Relaxed crystal structures

Ba11In6O3 (I4/mcm), relaxed in r2SCAN:
{"group": "I4/mcm", "cell": {"a": 15.482, "c": 11.21}, "sites": [["Ba", "4c", 0, 0, 0], ["Ba", "8h", 0.2305, 0.7305, 0], ["Ba", "16i", 0.1261, 0.1261, 0.25], ["Ba", "16l", 0.1256, 0.6256, 0.2971], ["In", "8h", 0.0656, 0.5656, 0], ["In", "16k", 0.0008, 0.7571, 0], ["O", "4a", 0, 0, 0.25], ["O", "8e", 0.25, 0.25, 0.25]]}

Pr3InO (Pm-3m), relaxed in r2SCAN:
{"group": "Pm-3m", "cell": {"a": 5.02}, "sites": [["Pr", "3c", 0, 0.5, 0.5], ["In", "1a", 0, 0, 0], ["O", "1b", 0.5, 0.5, 0.5]]}

Y5In2O2 (Imma), relaxed in r2SCAN:
{"group": "Imma", "cell": {"a": 6.734, "b": 18.647, "c": 6.786}, "sites": [["Y", "4c", 0.25, 0.25, 0.25], ["Y", "8g", 0.25, 0.0084, 0.25], ["Y", "8h", 0, 0.1371, 0.9402], ["In", "8h", 0, 0.124, 0.4825], ["O", "4a", 0, 0, 0], ["O", "4e", 0, 0.25, 0.0319]]}

Sr4InO5 (I4), relaxed in r2SCAN:
{"group": "I4", "cell": {"a": 8.055, "c": 5.18}, "sites": [["Sr", "8c", 0.1022, 0.2977, 0], ["In", "2a", 0, 0, 0.4924], ["O", "2a", 0, 0, 0.0799], ["O", "8c", 0.0992, 0.3008, 0.4989]]}

CuInO3 (R3m), relaxed in r2SCAN:
{"group": "R3m", "cell": {"a": 3.403, "c": 16.849}, "sites": [["Cu", "3a", 0, 0, 0], ["In", "3a", 0, 0, 0.4954], ["O", "3a", 0, 0, 0.1089], ["O", "3a", 0, 0, 0.3392], ["O", "3a", 0, 0, 0.8906]]}

BaSrBiInO6 (F-43m), relaxed in r2SCAN:
{"group": "F-43m", "cell": {"a": 8.398}, "sites": [["Ba", "4a", 0, 0, 0], ["Sr", "4b", 0.5, 0.5, 0.5], ["Bi", "4c", 0.25, 0.25, 0.25], ["In", "4d", 0.75, 0.75, 0.75], ["O", "24g", 0.0028, 0.25, 0.25]]}
